Relaxed structures: R-3m KYS2(0001) on I41/amd TbPO4(100)

6 cells of KYS2(0001) on 2 of TbPO4(100), with [1-100] along [010]; the film is strained by +0.0% and −1.3% in the plane and +0.5% along its normal. The learned potential PET-MAD placed the film on the substrate, for up to three pairs of terminations. DFT then relaxed up to 6 Å on each side of the interface, with the rest of the substrate held and the rest of the film rigid, and the same atoms of each slab alone.

The interface (18 K, 96 O, 24 P, 36 S, 24 Tb and 18 Y atoms), relaxed in r2SCAN+rVV10:
216
Lattice="0 6.8821 0 -12.0798 0 0 0 0 57.6" pbc="T T F"
O -6.562 0 7.2
O -0.522 0 7.2
O -7.031 3.44 7.201
O -0.991 3.44 7.201
P -7.572 0 8.321
P -1.532 0 8.321
O -8.578 1.188 8.31
O -2.538 1.188 8.31
O -11.053 2.253 8.31
O -5.013 2.253 8.31
P -12.059 3.441 8.32
P -6.02 3.441 8.32
O -11.055 4.63 8.306
O -5.015 4.63 8.306
O -8.577 5.694 8.308
O -2.537 5.694 8.308
Tb -10.669 0 8.438
Tb -4.629 0 8.438
Tb -8.964 3.442 8.441
Tb -2.924 3.442 8.441
O -6.915 3.442 9.608
O -0.875 3.442 9.608
O -6.676 6.881 9.607
O -0.636 6.881 9.607
O -9.593 3.443 10.62
O -3.553 3.443 10.62
O -10.039 6.881 10.62
O -3.999 6.881 10.62
P -9.066 0 11.818
Tb -6.057 0.001 11.819
P -3.026 0 11.818
Tb -0.017 0.001 11.819
O -8.111 1.207 11.821
O -2.071 1.207 11.821
O -11.52 2.235 11.821
O -5.48 2.235 11.821
P -10.565 3.442 11.819
Tb -7.534 3.442 11.819
P -4.525 3.442 11.819
Tb -1.494 3.442 11.819
O -11.521 4.648 11.823
O -5.481 4.648 11.823
O -8.109 5.676 11.822
O -2.07 5.676 11.822
O -10.015 0 13.027
O -3.975 0 13.027
O -9.614 3.441 13.027
O -3.574 3.441 13.027
O -6.594 0 14.059
O -0.555 0 14.059
O -6.995 3.441 14.059
O -0.955 3.441 14.059
Tb -10.57 0 15.263
P -7.55 0 15.263
Tb -4.53 0 15.263
P -1.51 0 15.263
O -8.505 1.205 15.263
O -2.465 1.205 15.263
O -11.124 2.236 15.263
O -5.085 2.236 15.263
Tb -9.06 3.441 15.263
P -6.04 3.441 15.263
Tb -3.02 3.441 15.263
P 0 3.441 15.263
O -11.124 4.646 15.263
O -5.085 4.646 15.263
O -8.505 5.677 15.263
O -2.465 5.677 15.263
O -6.594 0 16.468
O -0.555 0 16.468
O -6.995 3.441 16.468
O -0.955 3.441 16.468
O -10.015 0 17.5
O -3.975 0 17.5
O -9.614 3.441 17.5
O -3.574 3.441 17.5
P -9.06 0 18.704
Tb -6.04 0 18.704
P -3.02 0 18.704
Tb 0 0 18.704
O -8.104 1.205 18.704
O -2.064 1.205 18.704
O -11.525 2.236 18.704
O -5.485 2.236 18.704
P -10.57 3.441 18.704
Tb -7.55 3.441 18.704
P -4.53 3.441 18.704
Tb -1.51 3.441 18.704
O -11.525 4.646 18.704
O -5.485 4.646 18.704
O -8.104 5.677 18.704
O -2.064 5.677 18.704
O -10.015 0 19.909
O -3.975 0 19.909
O -9.614 3.441 19.909
O -3.574 3.441 19.909
O -6.594 0 20.941
O -0.555 0 20.941
O -6.995 3.441 20.941
O -0.955 3.441 20.941
Tb -10.553 0.001 22.153
P -7.539 0 22.154
Tb -4.513 0.001 22.158
P -1.5 0 22.154
O -8.495 1.207 22.152
O -2.456 1.208 22.152
O -11.135 2.233 22.153
O -5.095 2.233 22.153
Tb -9.076 3.44 22.159
P -6.052 3.441 22.156
Tb -3.038 3.44 22.154
P -0.011 3.441 22.154
O -11.135 4.649 22.158
O -5.095 4.649 22.158
O -8.495 5.674 22.156
O -2.456 5.674 22.157
O -6.571 0.002 23.359
O -0.533 0.001 23.358
O -7.018 3.438 23.361
O -0.98 3.439 23.357
O -9.934 0.015 24.374
O -3.891 0.022 24.385
O -9.696 3.417 24.381
O -3.655 3.423 24.38
Tb -7.633 3.451 25.578
Tb -1.597 3.458 25.56
Tb -11.992 6.866 25.562
Tb -5.957 6.865 25.567
P -9.041 0.006 25.657
P -3.002 0.015 25.674
O -8.028 1.187 25.695
O -1.98 1.192 25.709
O -11.607 2.249 25.7
O -5.562 2.247 25.699
P -10.589 3.429 25.666
P -4.547 3.428 25.665
O -11.579 4.627 25.659
O -5.535 4.627 25.665
O -8.051 5.691 25.656
O -2.014 5.696 25.672
O -10.045 0.028 26.785
O -4.008 0.04 26.798
O -9.585 3.41 26.791
O -3.545 3.4 26.795
K -9.171 1.653 28.986
K -4.848 1.745 28.987
K -1.053 1.688 29.119
S -7.03 2.84 30.771
S -11.091 2.841 30.882
S -2.987 2.857 30.922
S -9.054 6.278 30.884
S -5.012 6.294 30.857
S -0.993 6.269 30.88
Y -7.035 0.525 32.332
Y -9.042 4 32.324
Y -5.034 4.013 32.334
Y -11.05 0.518 32.388
Y -3.019 0.52 32.396
Y -0.988 4.003 32.397
S -9.033 1.701 33.844
S -5.039 1.702 33.845
S -7.037 5.113 33.839
S -0.993 1.68 33.879
S -11.046 5.109 33.873
S -3.022 5.114 33.874
K -11.062 2.817 36.016
K -7.035 2.817 36.016
K -3.008 2.817 36.016
K -9.048 6.258 36.016
K -5.022 6.258 36.016
K -0.995 6.258 36.016
S -11.062 0.527 38.173
S -7.035 0.527 38.173
S -3.008 0.527 38.173
S -9.048 3.968 38.173
S -5.022 3.968 38.173
S -0.995 3.968 38.173
Y -9.048 1.67 39.672
Y -5.022 1.67 39.672
Y -0.995 1.67 39.672
Y -11.062 5.111 39.672
Y -7.035 5.111 39.672
Y -3.008 5.111 39.672
S -11.062 2.814 41.17
S -7.035 2.814 41.17
S -3.008 2.814 41.17
S -9.048 6.255 41.17
S -5.022 6.255 41.17
S -0.995 6.255 41.17
K -11.062 0.523 43.327
K -7.035 0.523 43.327
K -3.008 0.523 43.327
K -9.048 3.964 43.327
K -5.022 3.964 43.327
K -0.995 3.964 43.327
S -9.05 1.645 45.464
S -5.023 1.645 45.464
S -0.997 1.645 45.464
S -11.063 5.12 45.462
S -7.036 5.12 45.462
S -3.009 5.12 45.462
Y -11.065 2.818 46.944
Y -7.038 2.818 46.944
Y -3.012 2.818 46.944
Y -9.051 6.222 46.984
Y -5.024 6.222 46.984
Y -0.998 6.222 46.984
S -9.049 3.94 48.442
S -5.022 3.94 48.442
S -0.996 3.94 48.442
S -11.062 0.508 48.473
S -7.036 0.508 48.473
S -3.009 0.508 48.473
K -9.048 1.663 50.322
K -5.022 1.663 50.322
K -0.995 1.663 50.322

The strained slab of R-3m KYS2(0001) alone (18 K, 36 S and 18 Y atoms), relaxed in r2SCAN+rVV10:
72
Lattice="0 6.8821 0 -12.0798 0 0 0 0 34.56" pbc="T T F"
K -9.056 1.673 6.655
K -5.029 1.671 6.655
K -1.003 1.673 6.655
S -11.07 2.828 8.467
S -7.043 2.827 8.467
S -3.017 2.827 8.467
S -9.057 6.269 8.493
S -5.03 6.269 8.494
S -1.004 6.27 8.493
Y -11.07 0.506 9.99
Y -7.043 0.506 9.99
Y -3.017 0.507 9.99
Y -9.056 3.992 9.962
Y -5.03 3.992 9.962
Y -1.003 3.992 9.962
S -9.057 1.683 11.469
S -5.03 1.683 11.469
S -1.003 1.683 11.469
S -11.07 5.097 11.472
S -7.043 5.097 11.473
S -3.017 5.097 11.473
K -11.07 2.805 13.624
K -7.044 2.805 13.624
K -3.017 2.805 13.624
K -9.057 6.246 13.624
K -5.03 6.246 13.624
K -1.004 6.246 13.624
S -11.07 0.514 15.782
S -7.044 0.514 15.782
S -3.017 0.514 15.782
S -9.057 3.955 15.782
S -5.03 3.955 15.782
S -1.004 3.955 15.782
Y -9.057 1.658 17.28
Y -5.03 1.658 17.28
Y -1.004 1.658 17.28
Y -11.07 5.099 17.28
Y -7.044 5.099 17.28
Y -3.017 5.099 17.28
S -11.07 2.802 18.778
S -7.044 2.802 18.778
S -3.017 2.802 18.778
S -9.057 6.243 18.778
S -5.03 6.243 18.778
S -1.004 6.243 18.778
K -11.07 0.511 20.936
K -7.044 0.511 20.936
K -3.017 0.511 20.936
K -9.057 3.952 20.936
K -5.03 3.952 20.936
K -1.004 3.952 20.936
S -9.058 1.632 23.072
S -5.032 1.632 23.072
S -1.005 1.632 23.072
S -11.071 5.107 23.071
S -7.045 5.107 23.071
S -3.018 5.107 23.071
Y -11.074 2.806 24.553
Y -7.047 2.806 24.553
Y -3.02 2.806 24.553
Y -9.059 6.209 24.593
Y -5.033 6.209 24.593
Y -1.006 6.209 24.593
S -11.071 0.496 26.081
S -7.045 0.496 26.081
S -3.018 0.496 26.081
S -9.058 3.928 26.051
S -5.031 3.928 26.051
S -1.004 3.928 26.051
K -9.057 1.65 27.931
K -5.03 1.65 27.931
K -1.004 1.65 27.931
